Relaxed crystal structures

BaTcPF (P4/nmm), relaxed in r2SCAN:
{"group": "P4/nmm", "origin": 2, "cell": {"a": 4.179, "c": 9.23}, "sites": [["Ba", "2c", 0.25, 0.25, 0.328], ["Tc", "2a", 0.75, 0.25, 0], ["P", "2c", 0.25, 0.25, 0.8835], ["F", "2b", 0.75, 0.25, 0.5]]}

BaCrPF (P4/nmm), relaxed in r2SCAN:
{"group": "P4/nmm", "origin": 2, "cell": {"a": 4.254, "c": 9.092}, "sites": [["Ba", "2c", 0.25, 0.25, 0.329], ["Cr", "2a", 0.75, 0.25, 0], ["P", "2c", 0.25, 0.25, 0.8746], ["F", "2b", 0.75, 0.25, 0.5]]}

La2MnP2F2 (P-4m2), relaxed in r2SCAN:
{"group": "P-4m2", "cell": {"a": 3.924, "c": 8.818}, "sites": [["La", "2g", 0, 0.5, 0.3138], ["Mn", "1a", 0, 0, 0], ["P", "2g", 0, 0.5, 0.8306], ["F", "1c", 0.5, 0.5, 0.5], ["F", "1d", 0, 0, 0.5]]}

K3Mn2P2F (I4/mmm), relaxed in r2SCAN:
{"group": "I4/mmm", "cell": {"a": 4.135, "c": 21.326}, "sites": [["K", "2a", 0, 0, 0], ["K", "4e", 0, 0, 0.3786], ["Mn", "4d", 0, 0.5, 0.25], ["P", "4e", 0, 0, 0.1859], ["F", "2b", 0, 0, 0.5]]}

Li3Mn2P2F (Imm2), relaxed in r2SCAN:
{"group": "Imm2", "cell": {"a": 3.842, "b": 15.799, "c": 3.904}, "sites": [["Li", "2a", 0, 0, 0.22], ["Li", "4d", 0, 0.3904, 0.0422], ["Mn", "4d", 0, 0.2491, 0.5144], ["P", "4d", 0, 0.1583, 0.0129], ["F", "2b", 0, 0.5, 0.9101]]}

MgMnPF (P4/nmm), relaxed in r2SCAN:
{"group": "P4/nmm", "origin": 2, "cell": {"a": 3.959, "c": 9.195}, "sites": [["Mg", "2c", 0.25, 0.25, 0.4036], ["Mn", "2a", 0.75, 0.25, 0], ["P", "2c", 0.25, 0.25, 0.1447], ["F", "2b", 0.75, 0.25, 0.5]]}

Ba2FeP2F (P-4m2), relaxed in r2SCAN:
{"group": "P-4m2", "cell": {"a": 4.086, "c": 8.91}, "sites": [["Ba", "2g", 0, 0.5, 0.296], ["Fe", "1a", 0, 0, 0], ["P", "2g", 0, 0.5, 0.8718], ["F", "1d", 0, 0, 0.5]]}

Li3Mn2P2F (I4mm), relaxed in r2SCAN:
{"group": "I4mm", "cell": {"a": 3.951, "c": 14.528}, "sites": [["Li", "4b", 0, 0.5, 0.1962], ["Li", "2a", 0, 0, 0.848], ["Mn", "4b", 0, 0.5, -0.0146], ["P", "2a", 0, 0, 0.0805], ["P", "2a", 0, 0, 0.3848], ["F", "2a", 0, 0, 0.7242]]}

Rb3Mn2P2F (I4/mmm), relaxed in r2SCAN:
{"group": "I4/mmm", "cell": {"a": 4.191, "c": 22.93}, "sites": [["Rb", "2a", 0, 0, 0], ["Rb", "4e", 0, 0, 0.3769], ["Mn", "4d", 0, 0.5, 0.25], ["P", "4e", 0, 0, 0.1918], ["F", "2b", 0, 0, 0.5]]}
